Relaxed structures: Fm-3m NaF(100) on Fm-3m HfO2(111)

8 cells of NaF(100) on 7 of HfO2(111), with [01-1] along [1-21]; the film is strained by −3.0% and −4.0% in the plane and +1.4% along its normal. The learned potential PET-MAD placed the film on the substrate, for up to three pairs of terminations. DFT then relaxed up to 6 Å on each side of the interface, with the rest of the substrate held and the rest of the film rigid, and the same atoms of each slab alone.

The strained slab of Fm-3m NaF(100) alone (64 F and 64 Na atoms), relaxed in r2SCAN+rVV10:
128
Lattice="0 6.1702 0 -12.4683 -3.0851 0 0 0 30.24" pbc="T T F"
Na -12.26 -1.744 7.025
Na -9.143 -1.744 7.024
F -10.702 -0.202 7.008
F -7.585 -0.202 7.008
F -4.468 -0.202 7.009
F -1.351 -0.202 7.009
Na -12.26 1.341 7.024
Na -9.143 1.34 7.024
Na -6.026 1.341 7.025
Na -2.909 1.341 7.025
F -10.702 2.883 7.008
F -7.585 2.883 7.008
F -4.468 2.883 7.008
F -1.351 2.883 7.009
Na -6.026 4.425 7.024
Na -2.909 4.426 7.026
F -12.261 -1.745 9.34
F -9.145 -1.744 9.34
Na -10.704 -0.202 9.335
Na -7.586 -0.202 9.336
Na -4.47 -0.202 9.335
Na -1.352 -0.202 9.337
F -12.262 1.341 9.34
F -9.145 1.341 9.34
F -6.028 1.341 9.34
F -2.911 1.341 9.34
Na -10.703 2.883 9.335
Na -7.587 2.883 9.335
Na -4.469 2.883 9.336
Na -1.353 2.883 9.333
F -6.028 4.426 9.34
F -2.911 4.426 9.34
Na -12.262 -1.743 11.658
Na -9.146 -1.744 11.658
F -10.704 -0.201 11.659
F -7.587 -0.201 11.659
F -4.47 -0.201 11.659
F -1.352 -0.201 11.659
Na -12.262 1.341 11.659
Na -9.145 1.342 11.659
Na -6.028 1.341 11.658
Na -2.911 1.342 11.659
F -10.704 2.884 11.659
F -7.587 2.884 11.659
F -4.47 2.884 11.659
F -1.352 2.884 11.658
Na -6.028 4.426 11.659
Na -2.911 4.427 11.658
F -12.262 -1.743 13.977
F -9.145 -1.743 13.977
Na -10.704 -0.201 13.977
Na -7.587 -0.201 13.977
Na -4.47 -0.201 13.977
Na -1.352 -0.201 13.977
F -12.262 1.342 13.977
F -9.145 1.342 13.977
F -6.028 1.342 13.977
F -2.911 1.342 13.977
Na -10.704 2.884 13.977
Na -7.587 2.884 13.977
Na -4.47 2.884 13.977
Na -1.352 2.884 13.977
F -6.028 4.427 13.977
F -2.911 4.427 13.977
Na -12.262 -1.743 16.281
Na -9.145 -1.743 16.281
F -10.704 -0.201 16.281
F -7.587 -0.201 16.281
F -4.47 -0.201 16.281
F -1.352 -0.201 16.281
Na -12.262 1.342 16.281
Na -9.145 1.342 16.281
Na -6.028 1.342 16.281
Na -2.911 1.342 16.281
F -10.704 2.884 16.281
F -7.587 2.884 16.281
F -4.47 2.884 16.281
F -1.352 2.884 16.281
Na -6.028 4.427 16.281
Na -2.911 4.427 16.281
F -12.262 -1.743 18.586
F -9.145 -1.743 18.586
Na -10.704 -0.201 18.586
Na -7.587 -0.201 18.586
Na -4.47 -0.201 18.586
Na -1.352 -0.201 18.586
F -12.262 1.342 18.586
F -9.145 1.342 18.586
F -6.028 1.342 18.586
F -2.911 1.342 18.586
Na -10.704 2.884 18.586
Na -7.587 2.884 18.586
Na -4.47 2.884 18.586
Na -1.352 2.884 18.586
F -6.028 4.427 18.586
F -2.911 4.427 18.586
Na -12.256 -1.74 20.907
Na -9.139 -1.74 20.907
F -10.696 -0.197 20.898
F -7.579 -0.197 20.898
F -4.462 -0.197 20.898
F -1.345 -0.197 20.898
Na -12.256 1.345 20.907
Na -9.139 1.345 20.907
Na -6.022 1.345 20.907
Na -2.905 1.345 20.907
F -10.696 2.889 20.898
F -7.579 2.889 20.898
F -4.462 2.889 20.898
F -1.345 2.889 20.898
Na -6.022 4.43 20.907
Na -2.905 4.43 20.907
F -12.26 -1.745 23.25
F -9.143 -1.745 23.25
Na -10.703 -0.203 23.205
Na -7.585 -0.203 23.205
Na -4.468 -0.203 23.205
Na -1.351 -0.203 23.205
F -12.26 1.34 23.25
F -9.143 1.34 23.25
F -6.026 1.34 23.25
F -2.909 1.34 23.25
Na -10.703 2.882 23.205
Na -7.585 2.882 23.205
Na -4.468 2.882 23.205
Na -1.351 2.882 23.205
F -6.026 4.425 23.25
F -2.909 4.425 23.25
